Relaxed structures: Fm-3m Li2Se(110) on Pbam PbZrO3(100)

4 cells of Li2Se(110) on 1 of PbZrO3(100), with [1-10] along [001]; the film is strained by −0.9% and −2.7% in the plane and +0.7% along its normal. The learned potential PET-MAD placed the film on the substrate, for up to three pairs of terminations. DFT then relaxed up to 6 Å on each side of the interface, with the rest of the substrate held and the rest of the film rigid, and the same atoms of each slab alone.

The interface (72 Li, 84 O, 28 Pb, 36 Se and 28 Zr atoms), relaxed in r2SCAN+rVV10:
248
Lattice="8.193 0 0 0 11.8044 0 0 0 53.76" pbc="T T F"
O 0.012 1.425 6.851
O 4.096 1.377 6.915
Zr 2.069 1.296 7.466
Zr 6.126 1.264 7.454
Pb 8.155 4.048 7.609
Pb 4.178 4.566 7.67
Pb 8.129 7.485 8.315
O 6.296 2.93 8.433
O 1.898 2.95 8.478
O 5.843 5.673 8.631
O 2.515 5.718 8.652
O 2.061 11.709 8.742
O 6.102 11.785 8.829
O 6.601 8.797 8.935
O 1.728 8.575 9.16
O 0.02 4.567 9.829
Pb 3.655 7.378 9.802
O 4.118 3.993 10.049
Zr 6.157 10.19 10.215
Zr 1.995 10.26 10.236
Zr 2.071 4.438 10.275
Zr 6.132 4.52 10.302
O 4.073 9.98 10.389
Pb 4.146 1.39 10.592
Pb 8.167 1.464 10.55
O 8.188 10.736 10.661
O 6.383 2.796 11.496
O 1.809 2.853 11.547
O 2.296 5.982 11.589
O 2.432 0.032 11.705
O 5.747 0.02 11.721
O 5.976 5.851 11.762
O 1.865 9.049 11.997
O 6.354 9.026 11.963
O 0 1.11 12.888
Pb 0 10.284 12.944
Pb 4.096 10.354 12.901
O 4.096 1.858 13.031
Zr 2.051 7.371 13.132
Zr 6.142 7.371 13.132
Zr 2.051 1.469 13.232
Zr 6.142 1.469 13.232
O 4.096 7.76 13.334
Pb 0 4.382 13.421
Pb 4.096 4.452 13.464
O 0 7.013 13.477
O 1.786 3.086 14.471
O 6.407 3.086 14.471
O 2.232 0 14.653
O 5.961 0 14.653
O 2.439 5.902 14.653
O 5.754 5.902 14.653
O 1.786 8.718 14.834
O 6.407 8.718 14.834
O 0 4.792 15.829
Pb 4.096 7.352 15.841
Pb 0 7.422 15.884
O 4.096 4.045 15.971
Zr 2.051 10.335 16.073
Zr 6.142 10.335 16.073
Zr 2.051 4.433 16.173
Zr 6.142 4.433 16.173
O 4.096 9.947 16.274
Pb 0 1.52 16.361
Pb 4.096 1.45 16.404
O 0 10.694 16.417
O 1.786 2.816 17.411
O 6.407 2.816 17.411
O 2.439 0 17.593
O 5.754 0 17.593
O 2.232 5.902 17.593
O 5.961 5.902 17.593
O 1.786 8.989 17.774
O 6.407 8.989 17.774
O 0 1.11 18.769
Pb 0 10.284 18.824
Pb 4.096 10.354 18.782
O 4.096 1.858 18.911
Zr 2.051 7.371 19.013
Zr 6.142 7.371 19.013
Zr 2.051 1.469 19.113
Zr 6.142 1.469 19.113
O 4.096 7.76 19.215
Pb 0 4.382 19.302
Pb 4.096 4.452 19.344
O 0 7.013 19.357
O 1.786 3.086 20.351
O 6.407 3.086 20.351
O 2.232 0 20.533
O 5.961 0 20.533
O 2.439 5.902 20.533
O 5.754 5.902 20.533
O 1.786 8.718 20.715
O 6.407 8.718 20.715
O 0 4.792 21.709
Pb 4.096 7.352 21.722
Pb 0 7.422 21.764
O 4.096 4.045 21.852
Zr 2.051 10.335 21.953
Zr 6.142 10.335 21.953
Zr 2.051 4.433 22.053
Zr 6.142 4.433 22.053
O 4.096 9.947 22.155
Pb 4.027 1.423 22.331
Pb 8.181 1.497 22.314
O 0.005 10.603 22.315
O 1.831 2.792 23.262
O 6.029 6.014 23.348
O 2.436 0.027 23.437
O 5.788 0.058 23.432
O 6.491 2.956 23.479
O 2.258 5.835 23.568
O 1.956 9.066 23.701
O 6.285 9.096 23.722
O 0 1.028 24.591
Pb 4.079 10.27 24.589
Pb 8.155 10.226 24.709
Zr 6.095 7.332 24.832
O 4.078 1.782 24.863
Zr 2.015 7.38 24.878
Zr 1.995 1.425 25.044
Zr 6.105 1.452 25.049
O 0.008 7.53 25.108
O 4.108 7.718 25.076
Pb 7.861 4.276 25.286
Pb 3.459 4.372 25.424
O 1.718 3.126 26.061
O 6.728 2.78 26.418
O 6.271 6.004 26.381
O 2.295 6.064 26.459
O 2.065 11.722 26.452
O 6.144 11.693 26.451
O 2.146 8.846 26.755
O 6.302 8.811 26.785
Pb 7.88 7.182 27.467
Pb 3.887 7.357 27.481
Li 7.474 2.052 27.915
Zr 6.184 10.426 27.886
Zr 2.079 10.456 27.884
O 0.049 10.239 28.573
O 4.151 10.166 28.554
Se 2.104 0.996 29.789
Se 6.178 0.99 29.837
Li 4.126 2.424 29.925
Li 4.132 11.444 30.017
Se 2.127 7.341 30.131
Se 6.229 7.337 30.145
Li 0.089 8.908 30.061
Li 4.177 8.883 30.09
Li 0.062 11.534 30.064
Li 4.18 5.972 30.346
Li 0.101 5.912 30.351
Li 1.965 2.639 31.895
Li 6.356 2.661 31.931
Se 4.171 4.124 31.963
Li 2.132 11.621 32.126
Se 0.078 4.264 32.156
Li 2.136 5.685 32.223
Li 6.224 5.684 32.224
Se 0.08 10.15 32.248
Li 6.215 11.609 32.162
Li 2.131 8.674 32.262
Li 6.233 8.677 32.269
Se 4.178 10.145 32.25
Se 2.12 1.307 34.237
Se 6.227 1.309 34.241
Li 4.169 2.766 34.194
Li 0.081 2.803 34.258
Li 0.08 5.677 34.293
Li 4.175 5.656 34.288
Se 2.139 7.156 34.308
Se 6.212 7.155 34.308
Li 0.081 8.658 34.317
Li 4.176 8.663 34.322
Li 0.081 11.626 34.299
Li 4.17 11.626 34.301
Li 2.128 2.738 36.407
Li 6.224 2.738 36.407
Se 0.078 4.227 36.407
Se 4.175 4.227 36.407
Li 2.125 5.716 36.406
Li 6.222 5.716 36.406
Li 2.128 8.64 36.407
Li 6.224 8.64 36.407
Se 0.078 10.129 36.407
Se 4.175 10.129 36.407
Li 2.125 11.619 36.406
Li 6.222 11.619 36.406
Se 2.126 1.276 38.527
Se 6.223 1.276 38.527
Li 0.077 2.765 38.527
Li 4.173 2.765 38.527
Li 0.08 5.689 38.528
Li 4.176 5.689 38.528
Se 2.126 7.178 38.527
Se 6.223 7.178 38.527
Li 0.077 8.668 38.527
Li 4.173 8.668 38.527
Li 0.08 11.591 38.528
Li 4.176 11.591 38.528
Li 2.128 2.738 40.648
Li 6.224 2.738 40.648
Se 0.078 4.227 40.648
Se 4.175 4.227 40.648
Li 2.125 5.716 40.647
Li 6.222 5.716 40.647
Li 2.128 8.64 40.648
Li 6.224 8.64 40.648
Se 0.078 10.129 40.648
Se 4.175 10.129 40.648
Li 2.125 11.619 40.647
Li 6.222 11.619 40.647
Se 2.128 1.276 42.739
Se 6.224 1.276 42.739
Se 2.128 7.178 42.739
Se 6.224 7.178 42.739
Li 0.08 2.763 42.757
Li 4.177 2.763 42.757
Li 0.08 5.693 42.758
Li 4.176 5.693 42.758
Li 0.08 8.665 42.757
Li 4.177 8.665 42.757
Li 0.08 11.595 42.758
Li 4.176 11.595 42.758
Li 2.129 2.712 44.867
Li 6.225 2.712 44.867
Se 0.08 4.227 44.907
Se 4.177 4.227 44.907
Li 2.124 5.741 44.868
Li 6.221 5.741 44.868
Li 2.129 8.615 44.867
Li 6.225 8.615 44.867
Se 0.08 10.129 44.907
Se 4.177 10.129 44.907
Li 2.124 11.643 44.868
Li 6.221 11.643 44.868
Li 0.08 2.609 46.873
Li 4.177 2.609 46.873
Li 0.082 5.841 46.879
Li 4.178 5.841 46.879
Li 0.08 8.511 46.873
Li 4.177 8.511 46.873
Li 0.082 11.744 46.879
Li 4.178 11.744 46.879
Se 2.129 1.275 46.978
Se 6.226 1.275 46.978
Se 2.129 7.177 46.978
Se 6.226 7.177 46.978

The strained slab of Fm-3m Li2Se(110) alone (72 Li and 36 Se atoms), relaxed in r2SCAN+rVV10:
108
Lattice="8.193 0 0 0 11.8044 0 0 0 30.24" pbc="T T F"
Se 2.145 1.21 6.673
Se 6.242 1.21 6.673
Se 2.146 7.112 6.672
Se 6.24 7.112 6.673
Li 0.095 2.547 6.785
Li 4.192 2.547 6.78
Li 0.096 5.774 6.781
Li 4.193 5.774 6.776
Li 0.095 8.45 6.781
Li 4.192 8.451 6.785
Li 0.096 11.676 6.776
Li 4.192 11.678 6.783
Se 0.093 4.161 8.745
Se 4.19 4.161 8.743
Se 0.093 10.064 8.743
Se 4.189 10.064 8.746
Li 2.144 2.651 8.778
Li 6.238 2.651 8.778
Li 2.141 5.672 8.779
Li 6.236 5.672 8.779
Li 2.143 8.552 8.779
Li 6.24 8.553 8.778
Li 2.139 11.574 8.78
Li 6.238 11.574 8.78
Se 2.14 1.21 10.906
Se 6.237 1.21 10.906
Li 0.092 2.699 10.892
Li 4.189 2.698 10.894
Li 0.092 5.622 10.889
Li 4.189 5.622 10.889
Se 2.14 7.112 10.906
Se 6.236 7.112 10.906
Li 0.091 8.601 10.891
Li 4.189 8.601 10.894
Li 0.093 11.526 10.89
Li 4.189 11.524 10.889
Li 2.14 2.671 12.997
Li 6.237 2.671 12.997
Se 0.09 4.16 12.996
Se 4.187 4.16 12.996
Li 2.137 5.65 12.996
Li 6.234 5.65 12.996
Li 2.14 8.573 12.997
Li 6.237 8.573 12.997
Se 0.09 10.063 12.996
Se 4.187 10.063 12.996
Li 2.137 11.552 12.996
Li 6.234 11.552 12.996
Se 2.139 1.209 15.117
Se 6.235 1.209 15.117
Li 0.089 2.699 15.116
Li 4.186 2.699 15.116
Li 0.092 5.622 15.118
Li 4.188 5.622 15.118
Se 2.139 7.112 15.117
Se 6.235 7.112 15.117
Li 0.089 8.601 15.116
Li 4.186 8.601 15.116
Li 0.092 11.524 15.118
Li 4.188 11.524 15.118
Li 2.14 2.671 17.238
Li 6.237 2.671 17.238
Se 0.09 4.16 17.237
Se 4.187 4.16 17.237
Li 2.137 5.65 17.237
Li 6.234 5.65 17.237
Li 2.14 8.573 17.238
Li 6.237 8.573 17.238
Se 0.09 10.063 17.237
Se 4.187 10.063 17.237
Li 2.137 11.552 17.237
Li 6.234 11.552 17.237
Se 2.14 1.209 19.328
Se 6.236 1.209 19.328
Li 0.093 2.697 19.347
Li 4.189 2.697 19.347
Li 0.092 5.626 19.348
Li 4.189 5.626 19.348
Se 2.14 7.111 19.328
Se 6.236 7.111 19.328
Li 0.093 8.599 19.347
Li 4.189 8.599 19.347
Li 0.092 11.528 19.348
Li 4.189 11.528 19.348
Li 2.141 2.646 21.457
Li 6.237 2.646 21.457
Se 0.093 4.16 21.497
Se 4.189 4.16 21.497
Li 2.136 5.674 21.458
Li 6.233 5.674 21.458
Li 2.141 8.548 21.457
Li 6.237 8.548 21.457
Se 0.093 10.063 21.497
Se 4.189 10.063 21.497
Li 2.136 11.577 21.458
Li 6.233 11.577 21.458
Li 0.093 2.543 23.463
Li 4.189 2.543 23.463
Li 0.094 5.775 23.468
Li 4.19 5.775 23.468
Li 0.093 8.445 23.463
Li 4.189 8.445 23.463
Li 0.094 11.677 23.468
Li 4.19 11.677 23.468
Se 2.141 1.208 23.568
Se 6.238 1.208 23.568
Se 2.141 7.11 23.568
Se 6.238 7.11 23.568

The interface (72 Li, 84 O, 28 Pb, 36 Se and 28 Zr atoms), relaxed in r2SCAN+rVV10:
248
Lattice="8.193 0 0 0 11.8044 0 0 0 53.76" pbc="T T F"
O 0.007 1.377 6.856
O 4.104 1.502 6.91
Zr 2.041 1.475 7.449
Zr 6.163 1.473 7.448
Pb 8.182 10.057 7.533
Pb 4.089 4.586 7.722
O 2.058 3.02 8.56
O 6.141 3.011 8.568
O 6.246 11.742 8.645
O 1.964 11.758 8.66
O 1.409 8.964 8.835
O 6.775 8.955 8.835
O 2.587 5.87 8.852
O 5.597 5.867 8.852
Pb 8.192 7.52 9.934
Pb 4.096 7.162 9.999
O 4.095 3.99 10.198
Zr 1.996 4.463 10.236
Zr 6.194 4.461 10.235
O 8.192 4.584 10.193
Zr 2.071 10.354 10.208
Zr 6.12 10.352 10.21
O 4.096 9.983 10.329
Pb 8.191 1.55 10.477
Pb 4.093 1.709 10.546
O 0 10.818 10.62
O 1.896 2.721 11.466
O 6.296 2.724 11.47
O 2.292 5.879 11.721
O 5.897 5.881 11.719
O 1.703 8.872 11.737
O 6.491 8.872 11.736
O 2.407 11.7 11.782
O 5.786 11.702 11.778
O 0 1.11 12.857
Pb 0 10.284 12.912
Pb 4.096 10.354 12.869
O 4.096 1.858 12.999
Zr 2.051 7.371 13.101
Zr 6.142 7.371 13.101
Zr 2.051 1.469 13.201
Zr 6.142 1.469 13.201
O 4.096 7.76 13.303
Pb 0 4.382 13.39
Pb 4.096 4.452 13.432
O 0 7.013 13.445
O 1.786 3.086 14.439
O 6.407 3.086 14.439
O 2.232 0 14.621
O 5.961 0 14.621
O 2.439 5.902 14.621
O 5.754 5.902 14.621
O 1.786 8.718 14.803
O 6.407 8.718 14.803
O 0 4.792 15.797
Pb 4.096 7.352 15.81
O 4.096 4.045 15.94
Pb 0 7.422 15.852
Zr 2.051 10.335 16.041
Zr 6.142 10.335 16.041
Zr 2.051 4.433 16.141
Zr 6.142 4.433 16.141
O 4.096 9.947 16.243
Pb 0 1.52 16.33
Pb 4.096 1.45 16.373
O 0 10.694 16.386
O 1.786 2.816 17.38
O 6.407 2.816 17.38
O 2.439 0 17.561
O 5.754 0 17.561
O 2.232 5.902 17.561
O 5.961 5.902 17.561
O 1.786 8.989 17.743
O 6.407 8.989 17.743
O 0 1.11 18.737
Pb 0 10.284 18.793
Pb 4.096 10.354 18.75
O 4.096 1.858 18.88
Zr 2.051 7.371 18.982
Zr 6.142 7.371 18.982
Zr 2.051 1.469 19.081
Zr 6.142 1.469 19.081
O 4.096 7.76 19.183
Pb 0 4.382 19.27
Pb 4.096 4.452 19.313
O 0 7.013 19.326
O 1.786 3.086 20.32
O 6.407 3.086 20.32
O 2.232 0 20.502
O 5.961 0 20.502
O 2.439 5.902 20.502
O 5.754 5.902 20.502
O 1.786 8.718 20.683
O 6.407 8.718 20.683
O 0 4.792 21.677
Pb 0 7.422 21.733
Pb 4.096 7.352 21.69
O 4.096 4.045 21.82
Zr 2.051 10.335 21.922
Zr 6.142 10.335 21.922
Zr 2.051 4.433 22.022
Zr 6.142 4.433 22.022
O 4.096 9.947 22.123
Pb 4.097 1.344 22.171
Pb 0 1.459 22.29
O 0 10.6 22.289
O 2.385 0.118 23.323
O 5.809 0.118 23.324
O 1.679 2.924 23.385
O 6.515 2.924 23.386
O 2.267 5.959 23.392
O 5.927 5.96 23.391
O 1.931 9.102 23.688
O 6.263 9.102 23.688
O 0.001 0.965 24.599
Pb 4.097 10.092 24.586
Pb 0.001 10.215 24.669
O 4.097 1.819 24.818
Zr 2.097 1.448 24.936
Zr 6.097 1.448 24.936
Zr 1.999 7.341 24.88
Zr 6.195 7.341 24.879
O 4.097 7.807 24.936
O 0.001 7.372 25.034
Pb 0 4.253 25.114
Pb 4.096 4.626 25.112
O 1.458 2.896 26.209
O 6.736 2.895 26.21
O 2.576 5.931 26.246
O 5.619 5.93 26.245
O 1.978 0.004 26.5
O 6.218 0.004 26.5
O 2.15 8.878 26.602
O 6.046 8.877 26.601
Pb 0.001 1.642 27.448
Pb 4.098 7.229 27.355
Zr 2.055 10.345 27.787
Zr 6.143 10.344 27.787
O 0.003 10.548 28.533
O 4.099 10.532 28.509
Li 4.101 0.275 29.748
Li 0.004 6.559 29.947
Li 0.004 0.165 29.98
Se 2.059 1.779 30.029
Se 6.143 1.78 30.031
Li 4.101 3.18 29.995
Se 2.035 8.014 30.065
Se 6.166 8.014 30.064
Li 0.004 9.397 30.066
Li 4.1 9.45 30.086
Li 0.005 3.07 30.348
Li 4.101 6.69 30.308
Se 0.005 4.894 32.039
Se 4.101 4.903 32.036
Li 2.096 3.354 32.117
Li 6.107 3.355 32.118
Li 2.011 6.43 32.136
Li 6.192 6.43 32.135
Li 2.065 0.467 32.169
Li 6.138 0.467 32.17
Li 2.053 9.337 32.217
Li 6.15 9.337 32.217
Se 0.005 10.796 32.245
Se 4.101 10.804 32.219
Li 0.005 0.469 34.292
Li 4.101 0.462 34.285
Se 2.056 1.972 34.289
Se 6.148 1.972 34.289
Li 0.005 3.446 34.258
Li 4.102 3.449 34.275
Li 0.005 6.335 34.278
Li 4.102 6.34 34.263
Se 2.053 7.816 34.297
Se 6.151 7.816 34.297
Li 0.005 9.321 34.301
Li 4.102 9.329 34.289
Li 2.052 0.481 36.41
Li 6.149 0.481 36.41
Li 2.055 3.404 36.411
Li 6.151 3.404 36.411
Se 0.005 4.894 36.41
Se 4.102 4.894 36.41
Li 2.052 6.383 36.41
Li 6.149 6.383 36.41
Li 2.055 9.306 36.411
Li 6.151 9.306 36.411
Se 0.005 10.796 36.41
Se 4.102 10.796 36.41
Li 0.007 0.453 38.532
Li 4.103 0.453 38.532
Se 2.054 1.943 38.531
Se 6.15 1.943 38.531
Li 0.004 3.432 38.53
Li 4.101 3.432 38.53
Li 0.007 6.355 38.532
Li 4.103 6.355 38.532
Se 2.054 7.845 38.531
Se 6.15 7.845 38.531
Li 0.004 9.334 38.53
Li 4.101 9.334 38.53
Li 2.052 0.481 40.651
Li 6.149 0.481 40.651
Li 2.055 3.404 40.652
Li 6.151 3.404 40.652
Se 0.005 4.894 40.651
Se 4.102 4.894 40.651
Li 2.052 6.383 40.651
Li 6.149 6.383 40.651
Li 2.055 9.306 40.652
Li 6.151 9.306 40.652
Se 0.005 10.796 40.651
Se 4.102 10.796 40.651
Se 2.055 1.942 42.742
Se 6.151 1.942 42.742
Se 2.055 7.844 42.742
Se 6.151 7.844 42.742
Li 0.007 0.457 42.762
Li 4.103 0.457 42.762
Li 0.007 3.43 42.761
Li 4.104 3.43 42.761
Li 0.007 6.359 42.762
Li 4.103 6.359 42.762
Li 0.007 9.332 42.761
Li 4.104 9.332 42.761
Li 2.051 0.505 44.872
Li 6.148 0.505 44.872
Li 2.056 3.379 44.871
Li 6.152 3.379 44.871
Se 0.007 4.894 44.911
Se 4.104 4.894 44.911
Li 2.051 6.407 44.872
Li 6.148 6.407 44.872
Li 2.056 9.281 44.871
Li 6.152 9.281 44.871
Se 0.007 10.796 44.911
Se 4.104 10.796 44.911
Li 0.009 0.606 46.882
Li 4.105 0.606 46.882
Li 0.007 3.276 46.877
Li 4.104 3.276 46.877
Li 0.009 6.508 46.882
Li 4.105 6.508 46.882
Li 0.007 9.178 46.877
Li 4.104 9.178 46.877
Se 2.056 1.941 46.982
Se 6.153 1.941 46.982
Se 2.056 7.843 46.982
Se 6.153 7.843 46.982
